Relaxed structures: Pbcm CaNb2O4(010) on I4/mmm RbAgO(101)

2 cells of CaNb2O4(010) on 1 of RbAgO(101), with [101] along [1-1-1]; the film is strained by −1.3% and −1.3% in the plane and +0.4% along its normal. The learned potential PET-MAD placed the film on the substrate, for up to three pairs of terminations. DFT then relaxed up to 6 Å on each side of the interface, with the rest of the substrate held and the rest of the film rigid, and the same atoms of each slab alone.

The interface (16 Ag, 16 Ca, 32 Nb, 80 O and 16 Rb atoms), relaxed in r2SCAN+rVV10:
160
Lattice="7.6112 0 0 1.0843 7.5335 0 0 0 57.6" pbc="T T F"
Rb 5.348 2.73 7.018
O 5.785 4.985 8.107
Rb 1.988 1.783 8.662
Ag 5.737 6.931 8.661
Ag 7.664 4.673 8.807
O 4.638 1.367 9.304
O 1.921 4.353 9.564
Ag 6.516 1.05 10.111
Ag 1.91 6.304 10.201
Rb 4.491 3.999 10.408
O 0.786 0.716 10.88
Rb 3.399 0.487 11.918
Rb 0.936 3.291 11.99
O 3.527 3.056 12.989
Rb 8.551 7.409 13.504
Ag 5.422 2.774 13.708
Ag 3.518 4.971 13.708
O 7.316 2.511 14.433
O 3.527 6.884 14.433
Ag 7.325 4.423 15.159
Ag 5.422 6.62 15.159
Rb 2.292 1.986 15.363
O 7.316 6.338 15.878
Rb 6.383 1.397 16.922
Rb 2.292 6.118 16.922
O 1.359 1.177 17.966
Rb 6.383 5.53 18.482
Ag 3.253 0.895 18.686
Ag 1.35 3.092 18.686
O 5.147 0.632 19.411
O 1.359 5.005 19.411
Ag 5.156 2.544 20.137
Ag 3.253 4.741 20.137
Rb 0.123 0.107 20.34
O 5.147 4.46 20.856
Rb 7.722 4.314 21.797
Rb 5.396 7.023 21.888
Ag 1.612 1.674 23.086
O 7.904 6.703 23.127
Rb 4.519 3.454 23.465
Ag 2.287 6.396 23.529
Ag 6.827 0.858 24.291
O 4.199 6.011 24.283
Ag 3.132 0.388 24.992
O 6.799 2.459 25.581
O 3.11 2.258 25.809
Rb 6.503 5.433 25.972
Rb 2.626 5.013 26.362
Ca 5.072 1.763 26.826
Ca 1.067 2.056 26.842
O 2.066 0.914 28.604
O 6.97 1.843 28.582
O 4.261 2.801 28.633
O 1.517 3.681 28.568
O 6.42 4.655 28.624
O 3.744 5.617 28.637
O 0.996 6.546 28.575
O 5.889 7.531 28.568
Nb 2.083 5.292 29.822
Nb 6.984 6.245 29.833
Nb 0.441 0.562 29.865
Nb 5.349 1.527 29.879
Nb 2.633 2.473 29.88
Nb 7.496 3.429 29.879
Nb 4.8 4.355 29.881
Nb 4.241 7.203 29.859
O 0.996 6.524 31.124
O 2.075 0.9 31.16
O 6.967 1.835 31.22
O 4.262 2.783 31.166
O 1.537 3.745 31.201
O 6.433 4.685 31.159
O 3.692 5.618 31.204
O 5.89 7.501 31.2
Ca 1.055 2.091 32.798
Ca 5.403 5.858 32.798
Ca 5.238 1.656 32.878
Ca 1.975 5.423 32.878
O 4.745 0.002 34.481
O 2.043 0.972 34.542
O 6.954 1.917 34.477
O 4.208 2.848 34.504
O 1.482 3.768 34.481
O 6.391 4.739 34.542
O 3.691 5.684 34.477
O 8.556 6.615 34.504
Nb 6.399 0.331 35.783
Nb 3.666 1.284 35.823
Nb 5.84 3.167 35.818
Nb 3.135 4.097 35.783
Nb 8.014 5.051 35.823
Nb 2.577 6.934 35.818
Nb 0.961 2.214 35.859
Nb 5.309 5.981 35.859
O 2.035 0.965 37.137
O 4.216 2.857 37.099
O 6.383 4.731 37.137
O 8.563 6.624 37.099
O 4.779 0.036 37.164
O 6.92 1.885 37.161
O 1.516 3.802 37.164
O 3.656 5.651 37.161
Ca 6.494 0.207 38.843
Ca 7.414 3.539 38.763
Ca 3.231 3.974 38.843
Ca 4.15 7.306 38.763
O 6.989 1.864 40.446
O 1.517 3.714 40.444
O 3.725 5.63 40.446
O 5.865 7.481 40.444
O 2.079 0.893 40.508
O 4.26 2.785 40.471
O 6.427 4.66 40.508
O 0.997 6.551 40.471
Nb 5.334 1.535 41.747
Nb 2.071 5.302 41.747
Nb 0.456 0.581 41.788
Nb 2.63 2.465 41.785
Nb 7.509 3.418 41.825
Nb 4.803 4.348 41.788
Nb 6.978 6.232 41.785
Nb 4.245 7.185 41.825
O 2.086 0.9 43.102
O 6.954 1.831 43.129
O 4.255 2.775 43.065
O 1.55 3.748 43.127
O 6.433 4.667 43.102
O 3.69 5.598 43.129
O 0.992 6.542 43.065
O 5.898 7.514 43.127
Ca 1.055 2.091 44.73
Ca 5.403 5.858 44.73
Ca 5.238 1.656 44.809
Ca 1.975 5.423 44.809
O 4.722 0.001 46.394
O 6.954 1.934 46.394
O 4.227 2.826 46.433
O 1.459 3.768 46.394
O 3.691 5.701 46.394
O 0.964 6.593 46.433
O 2.027 0.973 46.488
O 6.375 4.74 46.488
Nb 6.394 0.325 47.652
Nb 3.13 4.091 47.652
Nb 3.653 1.274 47.769
Nb 0.954 2.211 47.799
Nb 5.844 3.173 47.769
Nb 8.001 5.041 47.769
Nb 5.302 5.978 47.799
Nb 2.58 6.94 47.769
O 4.809 0.036 49.026
O 2.032 0.967 49.034
O 6.906 1.854 49.024
O 4.188 2.872 49.035
O 1.546 3.803 49.026
O 6.379 4.734 49.034
O 3.643 5.62 49.024
O 8.536 6.638 49.035
Ca 6.387 0.343 50.575
Ca 3.123 4.109 50.575

The strained slab of Pbcm CaNb2O4(010) alone (16 Ca, 32 Nb and 64 O atoms), relaxed in r2SCAN+rVV10:
112
Lattice="7.6112 0 0 1.0843 7.5335 0 0 0 38.4" pbc="T T F"
Ca 0.92 2.221 7.543
Ca 4.457 6.924 7.453
O 2.111 0.847 8.912
O 6.998 1.827 8.99
O 4.243 2.756 9.026
O 1.529 3.682 8.99
O 6.429 4.648 9.041
O 3.741 5.623 9.009
O 1.002 6.542 9.026
O 5.847 7.447 9.009
Nb 5.343 1.51 10.239
Nb 2.078 5.276 10.239
Nb 0.45 0.54 10.288
Nb 2.651 2.447 10.288
Nb 7.503 3.409 10.317
Nb 4.807 4.314 10.274
Nb 6.99 6.206 10.274
Nb 4.247 7.167 10.365
O 2.074 0.889 11.605
O 6.957 1.81 11.626
O 4.279 2.742 11.564
O 1.551 3.721 11.626
O 6.424 4.653 11.592
O 3.688 5.565 11.64
O 1.011 6.504 11.564
O 5.912 7.492 11.64
Ca 1.055 2.067 13.225
Ca 5.402 5.834 13.225
Ca 5.238 1.632 13.304
Ca 1.975 5.399 13.304
O 6.954 1.893 14.904
O 4.208 2.824 14.931
O 1.482 3.744 14.907
O 3.69 5.66 14.904
O 8.556 6.59 14.931
O 5.829 7.511 14.907
O 2.043 0.948 14.968
O 6.39 4.715 14.968
Nb 6.398 0.306 16.209
Nb 3.665 1.26 16.249
Nb 5.84 3.143 16.245
Nb 3.135 4.073 16.209
Nb 8.013 5.026 16.249
Nb 2.577 6.909 16.245
Nb 0.96 2.19 16.285
Nb 5.308 5.957 16.285
O 4.215 2.833 17.525
O 0.952 6.6 17.525
O 4.779 0.011 17.59
O 2.034 0.94 17.563
O 6.919 1.86 17.587
O 1.516 3.778 17.59
O 6.382 4.707 17.563
O 3.656 5.627 17.587
Ca 7.413 3.515 19.19
Ca 4.15 7.282 19.19
Ca 6.494 0.182 19.269
Ca 3.23 3.949 19.269
O 2.079 0.868 20.934
O 6.988 1.839 20.872
O 4.26 2.76 20.897
O 1.517 3.689 20.87
O 6.427 4.635 20.934
O 3.725 5.606 20.872
O 0.997 6.527 20.897
O 5.864 7.456 20.87
Nb 0.455 0.557 22.215
Nb 5.334 1.511 22.174
Nb 2.63 2.44 22.211
Nb 4.803 4.323 22.215
Nb 2.071 5.277 22.174
Nb 6.977 6.207 22.211
Nb 7.508 3.394 22.251
Nb 4.245 7.16 22.251
O 2.085 0.876 23.529
O 4.255 2.751 23.491
O 6.433 4.643 23.529
O 0.992 6.517 23.491
O 6.954 1.807 23.555
O 1.55 3.723 23.553
O 3.69 5.573 23.555
O 5.897 7.49 23.553
Ca 5.238 1.632 25.235
Ca 1.055 2.067 25.156
Ca 1.975 5.399 25.235
Ca 5.402 5.834 25.156
O 6.954 1.91 26.82
O 1.459 3.743 26.82
O 3.69 5.677 26.82
O 5.806 7.51 26.82
O 2.027 0.948 26.914
O 4.227 2.801 26.859
O 6.374 4.715 26.914
O 0.964 6.568 26.859
Nb 6.393 0.3 28.078
Nb 3.13 4.067 28.078
Nb 3.653 1.25 28.195
Nb 0.954 2.187 28.225
Nb 5.843 3.149 28.195
Nb 8 5.017 28.195
Nb 5.301 5.953 28.225
Nb 2.58 6.915 28.195
O 4.809 0.011 29.452
O 2.031 0.943 29.46
O 6.906 1.829 29.45
O 4.188 2.847 29.461
O 1.546 3.778 29.452
O 6.379 4.71 29.46
O 3.642 5.596 29.45
O 8.536 6.614 29.461
Ca 6.386 0.318 31.001
Ca 3.123 4.085 31.001

The interface (16 Ag, 16 Ca, 32 Nb, 80 O and 16 Rb atoms), relaxed in r2SCAN+rVV10:
160
Lattice="7.6112 0 0 1.0843 7.5335 0 0 0 57.6" pbc="T T F"
Rb 5.348 2.73 7.061
O 5.785 4.985 8.15
Rb 1.988 1.783 8.705
Ag 5.737 6.931 8.704
Ag 7.664 4.673 8.85
O 4.638 1.367 9.347
O 1.921 4.353 9.608
Ag 6.516 1.05 10.154
Ag 1.91 6.304 10.244
Rb 4.491 3.999 10.451
O 0.786 0.716 10.924
Rb 3.399 0.487 11.961
Rb 0.936 3.291 12.033
O 3.527 3.056 13.032
Rb 8.551 7.409 13.547
Ag 5.422 2.774 13.751
Ag 3.518 4.971 13.751
O 7.316 2.511 14.477
O 3.527 6.884 14.477
Ag 7.325 4.423 15.203
Ag 5.422 6.62 15.203
Rb 2.292 1.986 15.406
O 7.316 6.338 15.921
Rb 6.383 1.397 16.966
Rb 2.292 6.118 16.966
O 1.359 1.177 18.01
Rb 6.383 5.53 18.525
Ag 3.253 0.895 18.729
Ag 1.35 3.092 18.729
O 5.147 0.632 19.454
O 1.359 5.005 19.454
Ag 5.156 2.544 20.18
Ag 3.253 4.741 20.18
Rb 0.123 0.107 20.384
O 5.147 4.46 20.899
Rb 5.323 7.028 21.894
Rb 7.698 4.269 21.972
O 7.787 6.815 23.173
Rb 4.209 3.652 23.426
Ag 2.126 6.565 23.709
Ag 6.501 1.064 24.16
O 4.08 6.205 24.293
Ag 3.144 0.6 24.887
Ag 0.886 2.839 25.133
O 6.407 2.921 25.117
O 2.894 2.454 25.741
Rb 6.635 5.776 26.078
Rb 2.725 5.115 26.591
Ca 4.995 2.601 26.964
Ca 1.329 0.917 27.197
O 7.201 0.405 28.595
O 6.587 3.2 28.638
O 3.958 4.087 28.648
O 3.369 7.012 28.603
O 4.458 1.335 28.689
O 1.769 2.311 28.704
O 1.184 5.097 28.685
O 6.098 6.047 28.679
Nb 5.549 0.079 29.945
Nb 7.716 1.971 29.935
Nb 7.173 4.782 29.933
Nb 4.47 5.726 29.898
Nb 1.741 6.668 29.94
Nb 2.841 1.012 29.988
Nb 5.013 2.901 30.009
Nb 2.28 3.862 29.972
O 6.658 3.219 31.249
O 1.19 5.109 31.247
O 3.382 6.956 31.223
O 7.188 0.406 31.288
O 4.475 1.308 31.287
O 1.725 2.275 31.317
O 3.919 4.192 31.307
O 6.075 6.036 31.28
Ca 3.431 2.525 32.886
Ca 7.779 6.292 32.886
Ca 7.615 2.09 32.965
Ca 4.351 5.857 32.965
O 7.122 0.435 34.568
O 4.419 1.406 34.63
O 1.719 2.351 34.565
O 6.584 3.282 34.592
O 3.858 4.202 34.568
O 1.156 5.173 34.63
O 6.067 6.118 34.565
O 3.321 7.049 34.592
Nb 1.164 0.764 35.87
Nb 6.042 1.718 35.911
Nb 3.337 2.648 35.947
Nb 0.606 3.601 35.906
Nb 5.512 4.531 35.87
Nb 2.779 5.485 35.911
Nb 7.685 6.415 35.947
Nb 4.953 7.368 35.906
O 4.411 1.399 37.225
O 1.685 2.318 37.249
O 6.592 3.291 37.186
O 1.148 5.165 37.225
O 6.032 6.085 37.249
O 3.329 7.058 37.186
O 7.156 0.469 37.251
O 3.892 4.236 37.251
Ca 5.442 0.207 38.851
Ca 1.259 0.641 38.931
Ca 2.179 3.973 38.851
Ca 5.607 4.408 38.931
O 7.157 0.381 40.531
O 1.754 2.298 40.533
O 3.893 4.148 40.531
O 6.102 6.064 40.533
O 4.456 1.327 40.596
O 6.636 3.218 40.559
O 1.193 5.094 40.596
O 3.373 6.985 40.559
Nb 7.711 1.969 41.835
Nb 4.447 5.736 41.835
Nb 5.537 0.085 41.913
Nb 2.832 1.015 41.876
Nb 5.006 2.899 41.873
Nb 2.274 3.852 41.913
Nb 7.18 4.782 41.876
Nb 1.743 6.665 41.873
O 7.19 0.415 43.215
O 4.462 1.334 43.19
O 1.719 2.265 43.217
O 6.632 3.209 43.153
O 3.926 4.181 43.215
O 1.199 5.101 43.19
O 6.067 6.032 43.217
O 3.368 6.976 43.153
Ca 3.431 2.525 44.817
Ca 7.779 6.292 44.817
Ca 7.615 2.09 44.897
Ca 4.351 5.857 44.897
O 7.14 0.434 46.493
O 4.416 1.393 46.532
O 1.714 2.327 46.494
O 6.571 3.297 46.519
O 3.876 4.201 46.493
O 1.152 5.16 46.532
O 6.061 6.093 46.494
O 3.308 7.064 46.519
Nb 1.167 0.749 47.845
Nb 6.045 1.72 47.815
Nb 3.332 2.642 47.849
Nb 0.595 3.593 47.815
Nb 5.514 4.515 47.845
Nb 2.781 5.487 47.815
Nb 7.68 6.409 47.849
Nb 4.943 7.36 47.815
O 7.14 0.459 49.139
O 1.688 2.329 49.139
O 6.601 3.262 49.075
O 3.876 4.226 49.139
O 6.035 6.096 49.139
O 3.337 7.029 49.075
O 4.405 1.404 49.152
O 1.142 5.171 49.152
Ca 5.501 0.138 50.523
Ca 2.237 3.905 50.523

The strained slab of Pbcm CaNb2O4(010) alone (16 Ca, 32 Nb and 64 O atoms), relaxed in r2SCAN+rVV10:
112
Lattice="7.6112 0 0 1.0843 7.5335 0 0 0 38.4" pbc="T T F"
Ca 1.218 0.695 7.542
Ca 5.565 4.462 7.542
O 7.211 0.378 8.947
O 1.763 2.252 8.947
O 6.646 3.214 8.937
O 3.947 4.144 8.947
O 6.111 6.018 8.947
O 3.383 6.981 8.937
O 4.471 1.333 9.016
O 1.207 5.1 9.016
Nb 5.556 0.08 10.24
Nb 7.734 1.959 10.238
Nb 2.293 3.847 10.24
Nb 4.47 5.726 10.238
Nb 2.862 1.009 10.271
Nb 5.021 2.879 10.271
Nb 7.21 4.776 10.271
Nb 1.758 6.646 10.271
O 6.66 3.198 11.546
O 3.397 6.965 11.546
O 7.195 0.4 11.596
O 4.486 1.315 11.571
O 1.743 2.27 11.596
O 3.932 4.167 11.596
O 1.223 5.082 11.571
O 6.091 6.037 11.596
Ca 3.447 2.517 13.194
Ca 7.795 6.283 13.194
Ca 7.63 2.082 13.274
Ca 4.367 5.848 13.274
O 7.137 0.427 14.876
O 4.435 1.398 14.938
O 1.735 2.343 14.873
O 6.6 3.273 14.9
O 3.874 4.194 14.876
O 1.171 5.164 14.938
O 6.082 6.109 14.873
O 3.337 7.04 14.9
Nb 1.179 0.756 16.178
Nb 6.058 1.709 16.219
Nb 0.621 3.592 16.214
Nb 5.527 4.522 16.178
Nb 2.794 5.476 16.219
Nb 4.969 7.359 16.214
Nb 3.353 2.639 16.255
Nb 7.7 6.406 16.255
O 4.427 1.39 17.533
O 6.607 3.283 17.494
O 1.163 5.157 17.533
O 3.344 7.049 17.494
O 7.171 0.461 17.559
O 1.7 2.31 17.557
O 3.908 4.228 17.559
O 6.048 6.077 17.557
Ca 5.458 0.198 19.159
Ca 1.275 0.632 19.239
Ca 2.194 3.965 19.159
Ca 5.622 4.399 19.239
O 7.172 0.372 20.84
O 1.769 2.289 20.842
O 3.909 4.139 20.84
O 6.117 6.056 20.842
O 4.471 1.318 20.904
O 6.652 3.21 20.867
O 1.208 5.085 20.904
O 3.389 6.977 20.867
Nb 7.726 1.96 22.143
Nb 4.463 5.727 22.143
Nb 5.553 0.077 22.221
Nb 2.847 1.006 22.184
Nb 5.022 2.89 22.181
Nb 2.289 3.844 22.221
Nb 7.195 4.773 22.184
Nb 1.758 6.657 22.181
O 7.205 0.406 23.523
O 4.477 1.326 23.498
O 1.734 2.256 23.525
O 6.647 3.2 23.461
O 3.942 4.173 23.523
O 1.214 5.092 23.498
O 6.082 6.023 23.525
O 3.384 6.967 23.461
Ca 3.447 2.517 25.125
Ca 7.795 6.283 25.125
Ca 7.63 2.082 25.205
Ca 4.367 5.848 25.205
O 7.155 0.426 26.801
O 4.431 1.384 26.84
O 1.729 2.318 26.802
O 6.587 3.288 26.827
O 3.892 4.193 26.801
O 1.168 5.151 26.84
O 6.077 6.085 26.802
O 3.323 7.055 26.827
Nb 6.06 1.711 28.123
Nb 0.61 3.584 28.123
Nb 2.797 5.478 28.123
Nb 4.958 7.351 28.123
Nb 1.182 0.74 28.153
Nb 3.348 2.634 28.157
Nb 5.53 4.507 28.153
Nb 7.696 6.4 28.157
O 7.155 0.451 29.447
O 1.703 2.32 29.447
O 6.616 3.254 29.383
O 3.892 4.218 29.447
O 6.051 6.087 29.447
O 3.353 7.02 29.383
O 4.421 1.396 29.46
O 1.157 5.163 29.46
Ca 5.516 0.129 30.831
Ca 2.253 3.896 30.831
